Relaxed structures from a DFT study of the asymmetric 61° grain boundary (1 -1 0 1)/(8 -3 -5 -7) in hcp Ru

They can include metastable forms and reference structures, such as a clean host or a free molecule. Learned potentials proposed many of the starting structures, and made any amorphous part.

A form of the boundary (Ru204), relaxed in r2SCAN:
204
Lattice="8.3278 0 -0.0054 1.2899 11.054 0.0039 2.2161 2.9606 30.422" pbc="T T T"
Ru 0.984 1.372 0.849
Ru 7.12 2.961 0.848
Ru 4.93 4.534 0.857
Ru 2.729 6.105 0.873
Ru 8.855 7.678 0.855
Ru 6.664 9.262 0.85
Ru 4.47 10.846 0.864
Ru 6.901 0.339 1.199
Ru 4.705 1.922 1.194
Ru 2.519 3.5 1.196
Ru 8.65 5.084 1.203
Ru 6.446 6.652 1.205
Ru 4.257 8.239 1.198
Ru 2.064 9.806 1.185
Ru 2.743 1.509 2.898
Ru 0.558 3.079 2.882
Ru 6.668 4.654 2.92
Ru 4.477 6.233 2.924
Ru 2.281 7.804 2.905
Ru 8.429 9.377 2.886
Ru 6.228 10.985 2.894
Ru 0.35 0.443 3.225
Ru 6.481 2.056 3.226
Ru 6.024 8.346 3.247
Ru 4.267 3.633 3.268
Ru 2.062 5.196 3.289
Ru 8.202 6.771 3.26
Ru 3.803 9.944 3.281
Ru 4.502 1.653 4.903
Ru 4.045 7.97 4.926
Ru 7.992 11.076 4.927
Ru 8.444 4.773 5.047
Ru 6.238 6.381 5.02
Ru 1.833 9.517 5.032
Ru 8.248 2.096 5.139
Ru 2.307 3.19 5.081
Ru 7.77 8.541 5.246
Ru 2.085 0.581 5.347
Ru 5.991 3.818 5.321
Ru 1.622 6.914 5.296
Ru 5.569 10.069 5.274
Ru 3.86 5.321 5.367
Ru 6.327 1.816 6.781
Ru 7.971 6.65 6.943
Ru 1.932 4.922 6.963
Ru 5.778 8.082 7.02
Ru 3.582 9.7 7.117
Ru 9.685 11.161 7.081
Ru 4.01 3.319 7.234
Ru 3.384 7.078 7.221
Ru 5.37 11.737 7.183
Ru 8.607 3.005 7.378
Ru 5.525 5.496 7.432
Ru 7.374 10.067 7.403
Ru 9.559 8.582 7.671
Ru 2.018 1.297 8.106
Ru 8.319 5.213 8.688
Ru 6.406 3.492 8.842
Ru 5.806 0.988 9.029
Ru 5.354 10.053 9.081
Ru 4.645 7.605 9.257
Ru 7.279 8.198 9.314
Ru 1.883 3.463 9.367
Ru 2.502 5.986 9.356
Ru 8.24 1.677 9.609
Ru 8.888 10.211 9.603
Ru 6.248 5.838 10.019
Ru 4.235 4.131 10.139
Ru 3.645 1.504 10.239
Ru 2.29 8.304 10.45
Ru 2.979 10.852 10.365
Ru 8.677 6.504 10.842
Ru 8.001 3.931 10.921
Ru 6.022 2.24 11.164
Ru 6.724 10.666 11.197
Ru 4.658 8.96 11.409
Ru 4.041 6.397 11.477
Ru 1.425 2.094 11.695
Ru 2.071 4.665 11.701
Ru 8.432 8.862 11.932
Ru 9.099 11.411 11.958
Ru 5.796 4.582 12.296
Ru 6.452 7.152 12.266
Ru 3.83 2.83 12.511
Ru 4.469 11.329 12.544
Ru 2.513 9.568 12.787
Ru 1.876 7.023 12.885
Ru 8.219 5.274 13.144
Ru 7.568 2.695 13.224
Ru 6.225 9.445 13.485
Ru 6.882 12.001 13.451
Ru 3.609 5.137 13.794
Ru 4.265 7.703 13.751
Ru 1.644 3.395 14.029
Ru 2.287 11.883 14.05
Ru 7.994 7.607 14.344
Ru 8.644 10.153 14.287
Ru 5.371 3.3 14.647
Ru 6.025 5.864 14.579
Ru 3.4 1.554 14.88
Ru 4.04 10.045 14.922
Ru 9.752 5.734 15.248
Ru 2.062 8.294 15.174
Ru 7.774 3.983 15.5
Ru 8.415 12.474 15.542
Ru 5.789 8.164 15.843
Ru 6.443 10.727 15.775
Ru 3.171 3.875 16.135
Ru 3.82 6.42 16.078
Ru 9.527 2.145 16.372
Ru 10.17 10.633 16.393
Ru 8.205 8.89 16.628
Ru 7.55 6.325 16.671
Ru 5.59 4.583 16.937
Ru 4.933 2.026 16.971
Ru 4.246 11.332 17.198
Ru 3.595 8.754 17.278
Ru 9.938 7.004 17.537
Ru 9.301 4.46 17.635
Ru 7.345 2.699 17.878
Ru 7.985 11.198 17.911
Ru 6.018 9.446 18.127
Ru 5.362 6.876 18.157
Ru 2.715 2.617 18.464
Ru 3.383 5.165 18.49
Ru 9.743 9.363 18.721
Ru 10.389 11.933 18.727
Ru 7.773 7.63 18.945
Ru 7.156 5.067 19.013
Ru 5.09 3.361 19.225
Ru 5.792 11.788 19.258
Ru 3.813 10.097 19.501
Ru 3.138 7.524 19.58
Ru 9.525 5.724 19.972
Ru 8.835 3.175 20.057
Ru 8.169 12.524 20.183
Ru 7.579 9.896 20.283
Ru 5.566 8.19 20.403
Ru 2.927 3.816 20.819
Ru 3.574 12.351 20.813
Ru 4.536 5.829 21.108
Ru 9.312 8.041 21.066
Ru 9.932 10.565 21.055
Ru 7.169 6.423 21.165
Ru 6.46 3.975 21.341
Ru 6.009 13.04 21.393
Ru 5.409 10.535 21.58
Ru 3.495 8.815 21.735
Ru 9.796 12.731 22.316
Ru 2.255 5.446 22.751
Ru 4.441 3.961 23.019
Ru 6.289 8.532 22.991
Ru 3.207 11.023 23.044
Ru 6.444 2.291 23.239
Ru 8.43 6.95 23.201
Ru 7.804 10.709 23.189
Ru 2.129 2.866 23.342
Ru 8.233 4.328 23.305
Ru 6.036 5.946 23.403
Ru 3.843 7.378 23.479
Ru 9.882 9.106 23.459
Ru 5.487 12.211 23.641
Ru 6.245 3.958 25.148
Ru 10.192 7.113 25.126
Ru 7.954 8.706 25.055
Ru 5.823 10.21 25.101
Ru 9.73 13.447 25.075
Ru 4.044 5.486 25.177
Ru 9.507 10.838 25.342
Ru 3.566 11.931 25.283
Ru 9.981 4.511 25.39
Ru 5.577 7.646 25.402
Ru 3.37 9.255 25.376
Ru 3.823 2.951 25.495
Ru 7.769 6.058 25.496
Ru 7.312 12.375 25.519
Ru 8.011 4.084 27.142
Ru 9.752 8.832 27.133
Ru 5.79 5.682 27.175
Ru 3.612 7.257 27.162
Ru 7.547 10.395 27.154
Ru 5.333 11.972 27.196
Ru 11.464 13.585 27.197
Ru 5.586 3.042 27.528
Ru 3.385 4.651 27.536
Ru 9.533 6.224 27.517
Ru 7.337 7.795 27.498
Ru 5.146 9.373 27.502
Ru 11.257 10.949 27.54
Ru 9.071 12.518 27.524
Ru 9.75 4.221 29.237
Ru 7.557 5.788 29.224
Ru 5.368 7.376 29.217
Ru 3.165 8.943 29.219
Ru 9.295 10.528 29.226
Ru 7.109 12.106 29.229
Ru 4.913 13.689 29.223
Ru 9.085 7.923 29.549
Ru 7.344 3.182 29.558
Ru 5.15 4.765 29.572
Ru 2.959 6.35 29.567
Ru 6.884 9.494 29.565
Ru 4.695 11.066 29.574
Ru 10.83 12.655 29.573
